Relaxed surfaces of YThCrCoSi4 (Pmmn)

Miller indices refer to the conventional cell with roughly a = 4.1 Å, b = 4.0 Å, c = 16.9 Å. A slab's termination, or an adsorbate's site, needn't be the most stable one. Unless it was free, the lattice is the bulk crystal's, which may come from another functional.

A (001) slab (8 Co, 8 Cr, 32 Si, 8 Th and 8 Y atoms, net moment 0.9 μB), relaxed in r2SCAN with the first 48 atoms held:
64
Lattice="4.0719 0 0 0 8.1114 0 0 0 49.4843" pbc="T T F"
Co 3.054 3.042 12.467
Co 3.054 7.097 12.467
Si 3.054 1.014 13.647
Si 1.018 3.042 13.631
Si 3.054 5.07 13.647
Si 1.018 7.097 13.631
Co 1.018 1.014 14.812
Co 1.018 5.07 14.812
Th 3.054 3.042 15.967
Th 3.054 7.097 15.967
Si 1.018 1.014 17.07
Si 1.018 5.07 17.07
Si 1.018 3.042 18.32
Si 1.018 7.097 18.32
Y 3.054 1.014 19.469
Y 3.054 5.07 19.469
Si 1.018 3.042 20.673
Si 1.018 7.097 20.673
Cr 1.018 1.014 22.103
Cr 3.054 3.042 22.108
Cr 1.018 5.07 22.103
Cr 3.054 7.097 22.108
Si 3.054 1.014 23.538
Si 3.054 5.07 23.538
Y 1.018 3.042 24.742
Y 1.018 7.097 24.742
Si 3.054 1.014 25.89
Si 3.054 5.07 25.89
Si 3.054 3.042 27.141
Si 3.054 7.097 27.141
Th 1.018 1.014 28.244
Th 1.018 5.07 28.244
Co 3.054 3.042 29.399
Co 3.054 7.097 29.399
Si 3.054 1.014 30.579
Si 1.018 3.042 30.563
Si 3.054 5.07 30.579
Si 1.018 7.097 30.563
Co 1.018 1.014 31.744
Co 1.018 5.07 31.744
Th 3.054 3.042 32.899
Th 3.054 7.097 32.899
Si 1.018 1.014 34.002
Si 1.018 5.07 34.002
Si 1.018 3.042 35.253
Si 1.018 7.097 35.253
Y 3.054 1.014 36.401
Y 3.054 5.07 36.401
Y 1.018 7.097 8.108
Si 3.054 0.954 8.828
Si 3.054 5.13 8.828
Si 3.054 3.042 10.135
Si 3.054 7.097 10.235
Th 1.018 1.034 11.281
Th 1.018 5.049 11.281
Si 1.018 3.042 37.601
Si 1.018 7.097 37.619
Cr 3.054 3.042 38.964
Cr 1.018 1.015 39.078
Cr 1.018 5.068 39.078
Cr 3.054 7.097 39.098
Si 3.054 1.094 40.544
Si 3.054 4.99 40.544
Y 1.018 3.042 41.374

A (001) slab (4 Co, 4 Cr, 16 Si, 4 Th and 4 Y atoms, net moment 0.3 μB), relaxed in r2SCAN with the first 23 atoms held:
32
Lattice="4.0557 0 0 0 4.0719 0 0 0 48.28" pbc="T T F"
Co 1.014 3.054 12.467
Si 1.014 1.018 13.631
Si 3.042 3.054 13.647
Co 3.042 1.018 14.812
Th 1.014 3.054 15.967
Si 3.042 1.018 17.07
Si 1.014 1.018 18.32
Y 3.042 3.054 19.469
Si 1.014 1.018 20.673
Cr 3.042 1.018 22.103
Cr 1.014 3.054 22.108
Si 3.042 3.054 23.538
Y 1.014 1.018 24.742
Si 3.042 3.054 25.89
Si 1.014 3.054 27.141
Th 3.042 1.018 28.244
Co 1.014 3.054 29.399
Si 1.014 1.018 30.563
Si 3.042 3.054 30.579
Co 3.042 1.018 31.744
Th 1.014 3.054 32.899
Si 3.042 1.018 34.002
Si 1.014 1.018 35.253
Y 1.014 1.018 8.102
Si 3.042 3.054 8.728
Si 1.014 3.054 10.217
Th 3.042 1.018 11.314
Y 3.042 3.054 36.412
Si 1.014 1.018 37.606
Cr 3.042 1.018 38.999
Cr 1.014 3.054 39.035
Si 3.042 3.054 40.27

A (112) slab (16 Co, 16 Cr, 64 Si, 16 Th and 16 Y atoms), relaxed in r2SCAN:
128
Lattice="5.7471 0 0 -0.0457 35.7618 0 0 0 26.5094" pbc="T T F"
Si 1.475 6.499 8.104
Si 5.713 10.119 8.122
Si 1.453 24.38 8.104
Si 5.691 28 8.122
Si 5.699 2.698 8.371
Si 5.676 20.579 8.371
Th 4.223 7.609 8.484
Th 4.2 25.49 8.484
Y 2.786 3.826 8.824
Co 1.444 8.627 8.816
Y 2.763 21.707 8.824
Co 1.421 26.508 8.816
Si 5.66 4.939 8.926
Si 5.637 22.82 8.926
Si 0.103 14.694 9.25
Si 0.08 32.575 9.25
Cr 1.41 0.911 9.327
Cr 4.28 0.916 9.334
Cr 1.387 18.792 9.327
Cr 4.257 18.797 9.334
Co 4.247 10.935 9.582
Co 4.224 28.816 9.582
Y 2.851 15.828 9.782
Y 2.828 33.709 9.782
Th 1.423 12.036 9.882
Th 1.4 29.917 9.882
Si 4.251 13.147 10.012
Si 5.708 16.864 10.045
Si 4.228 31.028 10.012
Si 5.685 34.745 10.045
Si 0.003 9.362 10.521
Si 2.828 9.361 10.497
Si -0.019 27.243 10.521
Si 2.805 27.242 10.497
Si 4.306 5.664 10.814
Si 4.283 23.545 10.814
Si 2.85 1.847 11.116
Si 2.827 19.728 11.116
Th 1.396 6.714 11.212
Th 1.373 24.594 11.212
Y 5.721 3.015 11.484
Co 4.315 7.815 11.472
Y 5.698 20.896 11.484
Co 4.292 25.696 11.472
Si 2.834 4.076 11.805
Si 2.811 21.957 11.805
Cr 4.347 -0.003 11.874
Cr 1.371 17.875 11.893
Cr 4.324 17.878 11.874
Cr 1.348 35.756 11.893
Si 2.928 13.819 11.967
Si 2.905 31.699 11.967
Co 1.417 10.016 12.237
Co 1.394 27.897 12.237
Y 0.009 14.9 12.377
Y -0.014 32.781 12.377
Th 4.324 11.144 12.545
Th 4.301 29.025 12.545
Si 2.868 16.054 12.762
Si 2.845 33.935 12.762
Si 1.431 12.193 12.881
Si 1.408 30.074 12.881
Si 2.916 8.495 13.231
Si 2.893 26.376 13.231
Si 5.693 8.462 13.278
Si 5.67 26.343 13.278
Si 1.431 4.764 13.628
Si 1.408 22.645 13.628
Si 5.741 0.903 13.748
Si 5.718 18.784 13.748
Th 4.285 5.813 13.964
Th 4.262 23.694 13.964
Y 2.853 2.057 14.132
Y 2.83 19.938 14.132
Co 1.446 6.941 14.272
Co 1.423 24.822 14.272
Si 5.681 3.139 14.543
Si 5.658 21.02 14.543
Cr 1.468 16.963 14.616
Cr 4.262 16.96 14.635
Cr 1.445 34.844 14.616
Cr 4.239 34.841 14.635
Si 0.028 12.881 14.704
Si 0.005 30.762 14.704
Co 4.294 9.142 15.037
Y 2.889 13.943 15.026
Co 4.271 27.023 15.037
Y 2.866 31.823 15.026
Th 1.466 10.244 15.297
Th 1.443 28.125 15.297
Si 0.012 15.11 15.393
Si -0.011 32.991 15.393
Si 4.303 11.294 15.696
Si 4.281 29.175 15.696
Si 0.034 7.597 16.013
Si 2.859 7.595 15.988
Si 0.011 25.478 16.013
Si 2.836 25.476 15.988
Si 2.901 0.093 16.464
Si 4.359 3.81 16.497
Si 2.878 17.974 16.464
Si 4.336 21.691 16.497
Th 1.439 4.921 16.628
Th 1.417 22.802 16.628
Y 0.011 1.13 16.727
Y -0.012 19.011 16.727
Co 4.362 6.022 16.927
Co 4.339 23.903 16.927
Cr 1.453 16.046 17.183
Cr 4.329 16.041 17.176
Cr 1.43 33.927 17.183
Cr 4.306 33.922 17.176
Si 2.759 2.263 17.26
Si 2.736 20.144 17.26
Si 2.949 12.018 17.583
Si 2.926 29.899 17.583
Co 1.418 8.33 17.693
Y 0.076 13.132 17.685
Co 1.395 26.211 17.693
Y 0.053 31.012 17.685
Th 4.387 9.348 18.025
Th 4.364 27.229 18.025
Si 2.91 14.26 18.139
Si 2.887 32.141 18.139
Si 2.896 6.838 18.388
Si 1.387 10.458 18.405
Si 2.873 24.719 18.388
Si 1.364 28.339 18.405

A (010) slab (12 Co, 12 Cr, 48 Si, 12 Th and 12 Y atoms), relaxed in r2SCAN:
96
Lattice="4.0719 0 0 0 33.8643 0 0 0 25.7593" pbc="T T F"
Si 3.054 3.875 7.763
Si 3.054 8.504 7.761
Si 1.018 12.035 7.768
Si 3.054 20.808 7.763
Si 3.054 25.436 7.761
Si 1.018 28.967 7.768
Cr 1.018 0.078 7.924
Si 3.054 1.558 7.859
Th 1.018 6.222 7.884
Co 1.018 9.672 7.877
Cr 1.018 17.01 7.924
Si 3.054 18.49 7.859
Th 1.018 23.154 7.884
Co 1.018 26.605 7.877
Y 3.054 14.22 8.044
Y 3.054 31.153 8.044
Cr 3.054 0.012 9.82
Y 1.018 2.693 9.835
Si 3.054 5.037 9.829
Co 3.054 7.285 9.802
Th 3.054 10.797 9.768
Cr 3.054 16.944 9.82
Y 1.018 19.626 9.835
Si 3.054 21.969 9.829
Co 3.054 24.218 9.802
Th 3.054 27.729 9.768
Si 1.018 8.468 9.857
Si 1.018 13.127 9.869
Si 1.018 15.477 9.874
Si 1.018 25.4 9.857
Si 1.018 30.059 9.869
Si 1.018 32.409 9.874
Si 3.054 8.47 11.832
Si 3.054 25.403 11.832
Cr 1.018 0 11.872
Si 3.054 1.436 11.863
Si 3.054 3.796 11.868
Th 1.018 6.158 11.881
Co 1.018 9.614 11.871
Si 1.018 11.867 11.871
Y 3.054 14.3 11.889
Cr 1.018 16.933 11.872
Si 3.054 18.368 11.863
Si 3.054 20.728 11.868
Th 1.018 23.091 11.881
Co 1.018 26.546 11.871
Si 1.018 28.799 11.871
Y 3.054 31.233 11.889
Cr 3.054 0 13.887
Y 1.018 2.632 13.87
Si 3.054 5.065 13.888
Co 3.054 7.319 13.888
Si 1.018 8.462 13.928
Th 3.054 10.774 13.878
Si 1.018 13.136 13.892
Si 1.018 15.496 13.896
Cr 3.054 16.932 13.887
Y 1.018 19.564 13.87
Si 3.054 21.998 13.888
Co 3.054 24.251 13.888
Si 1.018 25.394 13.928
Th 3.054 27.706 13.878
Si 1.018 30.068 13.892
Si 1.018 32.428 13.896
Si 3.054 1.456 15.885
Si 3.054 3.805 15.89
Si 3.054 8.464 15.903
Si 1.018 11.895 15.93
Y 3.054 14.239 15.925
Cr 1.018 16.92 15.939
Si 3.054 18.388 15.885
Si 3.054 20.737 15.89
Si 3.054 25.396 15.903
Si 1.018 28.828 15.93
Y 3.054 31.171 15.925
Cr 1.018 33.853 15.939
Th 1.018 6.135 15.992
Co 1.018 9.647 15.957
Th 1.018 23.068 15.992
Co 1.018 26.579 15.957
Y 1.018 2.712 17.715
Y 1.018 19.644 17.715
Cr 3.054 16.854 17.835
Cr 3.054 33.786 17.835
Co 3.054 7.26 17.882
Th 3.054 10.71 17.876
Si 1.018 15.375 17.9
Co 3.054 24.192 17.882
Th 3.054 27.642 17.876
Si 1.018 32.307 17.9
Si 3.054 4.897 17.992
Si 1.018 8.428 17.998
Si 1.018 13.057 17.997
Si 3.054 21.829 17.992
Si 1.018 25.36 17.998
Si 1.018 29.989 17.997

A (105) slab (16 Co, 16 Cr, 64 Si, 16 Th and 16 Y atoms), relaxed in r2SCAN:
128
Lattice="4.0557 0 0 0 52.9604 0 0 0 24.7452" pbc="T T F"
Si 3.042 4.671 7.948
Si 1.014 25.897 7.917
Si 3.042 31.151 7.948
Si 1.014 52.377 7.917
Si 1.014 12.363 8.008
Cr 3.042 18.062 7.978
Si 3.042 20.577 8.048
Si 1.014 38.843 8.008
Cr 3.042 44.542 7.978
Si 3.042 47.057 8.048
Th 3.042 1.667 8.335
Co 3.042 6.921 8.346
Th 3.042 28.147 8.335
Co 3.042 33.401 8.346
Y 1.014 22.668 8.503
Y 1.014 49.148 8.503
Y 3.042 14.594 8.647
Si 3.042 24.912 8.63
Y 3.042 41.074 8.647
Si 3.042 51.392 8.63
Co 1.014 3.8 8.7
Th 1.014 9.202 8.73
Co 1.014 30.28 8.7
Th 1.014 35.682 8.73
Si 1.014 16.903 8.832
Si 1.014 43.383 8.832
Si 1.014 6.141 9.041
Si 1.014 32.621 9.041
Si 3.042 11.575 9.064
Cr 1.014 19.501 9.059
Si 3.042 38.055 9.064
Cr 1.014 45.981 9.059
Si 1.014 2.451 10.467
Si 3.042 7.732 10.45
Cr 3.042 21.06 10.502
Si 1.014 28.931 10.467
Si 3.042 34.213 10.45
Cr 3.042 47.54 10.502
Si 3.042 23.553 10.622
Si 3.042 50.033 10.622
Si 1.014 15.484 10.702
Si 1.014 41.965 10.702
Co 3.042 10.059 10.781
Co 3.042 36.539 10.781
Th 3.042 4.695 10.975
Y 1.014 25.807 10.998
Th 3.042 31.175 10.975
Y 1.014 52.287 10.998
Th 1.014 12.375 11.223
Y 3.042 17.782 11.158
Th 1.014 38.855 11.223
Y 3.042 44.262 11.158
Co 1.014 6.983 11.309
Co 1.014 33.463 11.309
Si 3.042 1.593 11.378
Si 3.042 28.073 11.378
Si 1.014 20.095 11.506
Si 1.014 46.575 11.506
Si 3.042 14.635 11.649
Si 3.042 41.115 11.649
Si 1.014 9.315 11.744
Cr 1.014 22.584 11.697
Si 1.014 35.796 11.744
Cr 1.014 49.064 11.697
Si 3.042 10.904 13.002
Cr 3.042 24.115 13.048
Si 3.042 37.384 13.002
Cr 3.042 50.595 13.048
Si 1.014 5.584 13.096
Si 1.014 32.064 13.096
Si 3.042 0.124 13.239
Si 3.042 26.604 13.239
Co 3.042 13.236 13.436
Si 1.014 18.626 13.367
Co 3.042 39.716 13.436
Si 1.014 45.106 13.367
Th 3.042 7.844 13.523
Th 3.042 34.324 13.523
Y 1.014 2.437 13.587
Y 1.014 28.917 13.587
Y 3.042 20.892 13.747
Y 3.042 47.372 13.747
Th 1.014 15.524 13.77
Th 1.014 42.004 13.77
Si 3.042 4.734 14.043
Co 1.014 10.16 13.964
Si 3.042 31.215 14.043
Co 1.014 36.64 13.964
Si 1.014 23.146 14.123
Si 1.014 49.626 14.123
Cr 1.014 25.639 14.244
Cr 1.014 52.119 14.244
Si 1.014 12.487 14.295
Si 3.042 17.768 14.278
Si 1.014 38.967 14.295
Si 3.042 44.248 14.278
Cr 3.042 0.718 15.687
Si 1.014 8.644 15.681
Si 3.042 14.078 15.704
Cr 3.042 27.198 15.687
Si 1.014 35.125 15.681
Si 3.042 40.558 15.704
Si 3.042 3.316 15.913
Si 3.042 29.796 15.913
Th 3.042 11.017 16.015
Co 3.042 16.419 16.045
Th 3.042 37.497 16.015
Co 3.042 42.899 16.045
Y 1.014 5.625 16.099
Si 1.014 21.787 16.116
Y 1.014 32.105 16.099
Si 1.014 48.267 16.116
Y 3.042 24.031 16.242
Y 3.042 50.511 16.242
Co 1.014 13.298 16.399
Th 1.014 18.552 16.41
Co 1.014 39.778 16.399
Th 1.014 45.032 16.41
Si 3.042 7.856 16.737
Si 1.014 26.123 16.698
Si 3.042 34.337 16.737
Si 1.014 52.603 16.698
Cr 1.014 2.157 16.767
Si 1.014 15.548 16.797
Si 3.042 20.802 16.828
Cr 1.014 28.637 16.767
Si 1.014 42.028 16.797
Si 3.042 47.282 16.828

A (103) slab (16 Co, 16 Cr, 64 Si, 16 Th and 16 Y atoms), relaxed in r2SCAN:
128
Lattice="4.0557 0 0 0 41.7574 0 0 0 29.9017" pbc="T T F"
Si 1.014 18.51 7.999
Si 1.014 39.389 7.999
Th 1.014 15.291 8.066
Th 1.014 36.17 8.066
Si 3.042 17.501 8.825
Si 3.042 38.38 8.825
Si 3.042 13.342 9.104
Si 3.042 34.221 9.104
Y 3.042 20.498 9.21
Y 3.042 41.377 9.21
Cr 3.042 3.103 9.398
Cr 3.042 23.982 9.398
Co 1.014 12.605 9.881
Co 1.014 33.484 9.881
Si 1.014 1.786 9.965
Co 3.042 15.593 10.039
Si 1.014 22.665 9.965
Co 3.042 36.472 10.039
Si 3.042 5.517 10.078
Si 3.042 26.396 10.078
Cr 1.014 4.233 10.811
Cr 1.014 25.112 10.811
Si 1.014 10.569 10.895
Si 1.014 14.652 10.895
Si 1.014 31.448 10.895
Si 1.014 35.53 10.895
Y 1.014 7.421 11.008
Y 1.014 28.3 11.008
Th 1.014 17.721 11.139
Th 1.014 38.6 11.139
Si 1.014 20.831 11.43
Si 1.014 41.71 11.43
Si 3.042 9.577 11.743
Si 3.042 30.456 11.743
Th 3.042 12.666 12.102
Si 3.042 19.795 12.147
Th 3.042 33.545 12.102
Si 3.042 40.674 12.147
Y 3.042 2.043 12.41
Si 3.042 15.796 12.42
Y 3.042 22.922 12.41
Si 3.042 36.674 12.42
Cr 3.042 5.369 12.581
Cr 3.042 26.248 12.581
Co 1.014 14.875 13.149
Co 1.014 35.754 13.149
Si 1.014 4.186 13.332
Si 3.042 7.767 13.284
Si 1.014 25.065 13.332
Si 3.042 28.646 13.284
Co 3.042 17.931 13.431
Co 3.042 38.809 13.431
Cr 1.014 6.557 14.118
Si 1.014 17.005 14.147
Cr 1.014 27.436 14.118
Si 1.014 37.884 14.147
Y 1.014 9.888 14.189
Y 1.014 30.766 14.189
Si 1.014 12.995 14.397
Si 1.014 33.873 14.397
Th 1.014 20.083 14.462
Th 1.014 40.962 14.462
Si 1.014 2.3 14.739
Si 1.014 23.179 14.739
Si 3.042 11.994 15.162
Si 3.042 32.872 15.162
Th 3.042 15.089 15.44
Th 3.042 35.968 15.44
Si 3.042 1.299 15.504
Si 3.042 22.178 15.504
Y 3.042 4.406 15.712
Y 3.042 25.285 15.712
Cr 3.042 7.737 15.783
Si 3.042 18.168 15.755
Cr 3.042 28.616 15.783
Si 3.042 39.046 15.755
Co 1.014 17.242 16.471
Co 1.014 38.121 16.471
Si 1.014 6.527 16.618
Si 3.042 10.108 16.57
Si 1.014 27.406 16.618
Si 3.042 30.986 16.57
Co 3.042 20.298 16.753
Co 3.042 41.176 16.753
Cr 1.014 8.925 17.32
Cr 1.014 29.803 17.32
Y 1.014 12.251 17.491
Si 1.014 19.377 17.482
Y 1.014 33.129 17.491
Si 1.014 40.256 17.482
Th 1.014 1.628 17.799
Si 1.014 15.378 17.755
Th 1.014 22.506 17.799
Si 1.014 36.257 17.755
Si 1.014 4.717 18.159
Si 1.014 25.596 18.159
Si 3.042 14.342 18.472
Si 3.042 35.22 18.472
Th 3.042 17.451 18.762
Th 3.042 38.33 18.762
Y 3.042 6.873 18.893
Y 3.042 27.752 18.893
Si 3.042 3.725 19.007
Si 3.042 20.521 19.007
Si 3.042 24.604 19.007
Si 3.042 41.4 19.007
Cr 3.042 10.061 19.091
Cr 3.042 30.94 19.091
Si 1.014 8.777 19.824
Si 1.014 29.656 19.824
Si 3.042 12.508 19.937
Co 1.014 19.579 19.862
Si 3.042 33.386 19.937
Co 1.014 40.458 19.862
Co 3.042 1.689 20.02
Co 3.042 22.567 20.02
Cr 1.014 11.191 20.504
Cr 1.014 32.07 20.504
Y 1.014 14.674 20.691
Y 1.014 35.553 20.691
Si 1.014 0.952 20.798
Si 1.014 21.831 20.798
Si 1.014 17.671 21.077
Si 1.014 38.55 21.077
Th 3.042 19.882 21.835
Th 3.042 40.761 21.835
Si 3.042 16.663 21.903
Si 3.042 37.541 21.903

A (016) slab (20 Co, 20 Cr, 80 Si, 20 Th and 20 Y atoms), relaxed in r2SCAN:
160
Lattice="4.0719 0 0 0 59.2909 0 0 0 26.0793" pbc="T T F"
Si 3.054 29.373 7.835
Si 3.054 59.019 7.835
Si 1.018 17.242 7.909
Si 1.018 46.887 7.909
Cr 3.054 2.253 7.994
Cr 3.054 31.898 7.994
Co 1.018 14.965 8.119
Si 3.054 24.979 8.113
Y 1.018 27.223 8.132
Co 1.018 44.611 8.119
Si 3.054 54.625 8.113
Y 1.018 56.869 8.132
Th 3.054 12.646 8.323
Si 3.054 22.616 8.263
Th 3.054 42.291 8.323
Si 3.054 52.262 8.263
Si 1.018 10.311 8.438
Si 1.018 39.956 8.438
Si 1.018 7.877 8.546
Si 1.018 37.523 8.546
Th 1.018 20.231 8.563
Th 1.018 49.876 8.563
Co 3.054 18.067 8.713
Co 3.054 47.713 8.713
Cr 1.018 0.732 8.937
Si 1.018 3.361 8.944
Si 3.054 15.699 8.859
Cr 1.018 30.377 8.937
Si 1.018 33.007 8.944
Si 3.054 45.345 8.859
Y 3.054 5.685 8.968
Y 3.054 35.331 8.968
Si 1.018 14.002 10.159
Y 1.018 23.944 10.246
Si 3.054 26.199 10.153
Cr 3.054 28.695 10.245
Si 1.018 43.648 10.159
Y 1.018 53.589 10.246
Si 3.054 55.845 10.153
Cr 3.054 58.341 10.245
Co 1.018 11.675 10.325
Co 1.018 41.321 10.325
Si 3.054 21.672 10.44
Si 3.054 51.317 10.44
Th 3.054 9.315 10.51
Th 3.054 38.961 10.51
Si 3.054 19.29 10.57
Si 3.054 48.936 10.57
Si 1.018 7.067 10.8
Si 1.018 36.712 10.8
Si 1.018 4.639 10.921
Th 1.018 16.979 10.933
Si 1.018 34.284 10.921
Th 1.018 46.625 10.933
Co 3.054 14.707 11.055
Co 3.054 44.352 11.055
Y 3.054 2.301 11.181
Y 3.054 31.947 11.181
Si 3.054 12.345 11.287
Cr 1.018 27.126 11.349
Si 1.018 29.612 11.339
Si 3.054 41.991 11.287
Cr 1.018 56.771 11.349
Si 1.018 59.257 11.339
Si 3.054 22.986 12.395
Si 3.054 52.631 12.395
Si 1.018 10.651 12.451
Cr 3.054 25.458 12.502
Si 1.018 40.297 12.451
Cr 3.054 55.103 12.502
Y 1.018 20.653 12.55
Y 1.018 50.299 12.55
Co 1.018 8.328 12.693
Co 1.018 37.973 12.693
Si 3.054 18.359 12.799
Si 3.054 48.004 12.799
Th 3.054 5.992 12.868
Th 3.054 35.638 12.868
Si 3.054 15.951 12.953
Si 3.054 45.597 12.953
Si 1.018 3.707 13.126
Si 1.018 33.352 13.126
Th 1.018 13.666 13.211
Th 1.018 43.311 13.211
Si 1.018 1.299 13.28
Si 1.018 30.945 13.28
Co 3.054 11.33 13.386
Co 3.054 40.976 13.386
Y 3.054 28.651 13.529
Y 3.054 58.296 13.529
Si 3.054 9.007 13.629
Cr 1.018 23.846 13.577
Si 3.054 38.652 13.629
Cr 1.018 53.491 13.577
Si 1.018 26.318 13.685
Si 1.018 55.963 13.685
Si 3.054 19.692 14.74
Cr 3.054 22.178 14.731
Si 3.054 49.337 14.74
Cr 3.054 51.823 14.731
Si 1.018 7.313 14.792
Si 1.018 36.959 14.792
Y 1.018 17.357 14.898
Y 1.018 47.002 14.898
Co 1.018 4.951 15.025
Co 1.018 34.597 15.025
Th 3.054 2.679 15.146
Th 3.054 32.324 15.146
Si 3.054 15.019 15.158
Si 3.054 44.665 15.158
Si 3.054 12.591 15.279
Si 3.054 42.237 15.279
Si 1.018 0.368 15.509
Si 1.018 30.013 15.509
Th 1.018 10.343 15.569
Si 1.018 27.632 15.639
Th 1.018 39.988 15.569
Si 1.018 57.277 15.639
Co 3.054 7.983 15.755
Cr 1.018 20.609 15.834
Y 3.054 25.36 15.833
Co 3.054 37.628 15.755
Cr 1.018 50.254 15.834
Y 3.054 55.005 15.833
Si 3.054 5.656 15.921
Si 1.018 23.105 15.927
Si 3.054 35.301 15.921
Si 1.018 52.75 15.927
Y 1.018 13.973 17.112
Si 3.054 16.297 17.135
Cr 3.054 18.926 17.142
Y 1.018 43.618 17.112
Si 3.054 45.943 17.135
Cr 3.054 48.572 17.142
Si 1.018 3.959 17.221
Si 1.018 33.604 17.221
Co 1.018 1.591 17.366
Co 1.018 31.236 17.366
Si 3.054 11.781 17.534
Th 3.054 29.073 17.516
Si 3.054 41.426 17.534
Th 3.054 58.719 17.516
Si 3.054 9.347 17.641
Si 3.054 38.993 17.641
Th 1.018 7.012 17.756
Si 1.018 26.687 17.816
Th 1.018 36.658 17.756
Si 1.018 56.333 17.816
Y 3.054 22.08 17.947
Y 3.054 51.726 17.947
Co 3.054 4.693 17.96
Si 1.018 24.325 17.966
Co 3.054 34.338 17.96
Si 1.018 53.97 17.966
Cr 1.018 17.405 18.085
Cr 1.018 47.051 18.085
Si 3.054 2.416 18.17
Si 1.018 19.93 18.244
Si 3.054 32.062 18.17
Si 1.018 49.576 18.244

A (011) slab (12 Co, 12 Cr, 48 Si, 12 Th and 12 Y atoms), relaxed in r2SCAN:
96
Lattice="4.0719 0 0 0 34.8222 0 0 0 28.1961" pbc="T T F"
Y 3.054 3.843 8.112
Y 3.054 21.254 8.112
Si 1.018 5.969 8.319
Si 1.018 23.381 8.319
Co 1.018 8.248 8.957
Co 1.018 25.66 8.957
Si 3.054 9.381 9.113
Si 3.054 26.792 9.113
Cr 3.054 0.677 9.373
Si 1.018 2.127 9.404
Cr 3.054 18.088 9.373
Si 1.018 19.539 9.404
Th 1.018 11.577 9.78
Th 1.018 28.988 9.78
Si 1.018 4.38 10.094
Si 1.018 21.791 10.094
Si 3.054 13.878 10.18
Si 3.054 31.289 10.18
Th 3.054 6.687 10.542
Th 3.054 24.098 10.542
Si 3.054 16.096 10.861
Si 3.054 33.507 10.861
Cr 1.018 0.203 11.097
Cr 1.018 17.614 11.097
Si 1.018 8.931 11.171
Si 1.018 26.343 11.171
Co 3.054 10.11 11.376
Co 3.054 27.521 11.376
Y 3.054 2.808 11.78
Y 3.054 20.219 11.78
Si 3.054 12.293 11.937
Si 3.054 29.704 11.937
Si 1.018 5.159 12.331
Si 1.018 22.57 12.331
Y 1.018 14.573 12.504
Y 1.018 31.985 12.504
Co 1.018 7.351 12.855
Co 1.018 24.762 12.855
Si 3.054 8.475 13.08
Cr 3.054 17.156 13.112
Si 3.054 25.886 13.08
Cr 3.054 34.568 13.112
Si 1.018 1.155 13.412
Si 1.018 18.567 13.412
Th 1.018 10.715 13.667
Th 1.018 28.126 13.667
Si 1.018 3.443 13.989
Si 1.018 20.855 13.989
Si 3.054 13.023 14.207
Si 3.054 30.434 14.207
Th 3.054 5.752 14.529
Th 3.054 23.163 14.529
Si 3.054 15.311 14.784
Si 3.054 32.722 14.784
Si 1.018 7.991 15.116
Cr 1.018 16.721 15.085
Si 1.018 25.402 15.116
Cr 1.018 34.132 15.085
Co 3.054 9.116 15.341
Co 3.054 26.527 15.341
Y 3.054 1.893 15.693
Y 3.054 19.304 15.693
Si 3.054 11.307 15.865
Si 3.054 28.718 15.865
Si 1.018 4.173 16.259
Si 1.018 21.584 16.259
Y 1.018 13.658 16.416
Y 1.018 31.07 16.416
Co 1.018 6.356 16.82
Co 1.018 23.767 16.82
Si 3.054 7.535 17.026
Si 3.054 24.946 17.026
Cr 3.054 16.264 17.099
Cr 3.054 33.675 17.099
Si 1.018 0.371 17.336
Si 1.018 17.782 17.336
Th 1.018 9.78 17.654
Th 1.018 27.191 17.654
Si 1.018 2.589 18.016
Si 1.018 20 18.016
Si 3.054 12.087 18.102
Si 3.054 29.498 18.102
Th 3.054 4.889 18.416
Th 3.054 22.3 18.416
Si 3.054 14.339 18.792
Cr 1.018 15.789 18.823
Si 3.054 31.75 18.792
Cr 1.018 33.2 18.823
Si 1.018 7.086 19.083
Si 1.018 24.497 19.083
Co 3.054 8.218 19.239
Co 3.054 25.629 19.239
Si 3.054 10.497 19.877
Si 3.054 27.908 19.877
Y 1.018 12.623 20.084
Y 1.018 30.034 20.084
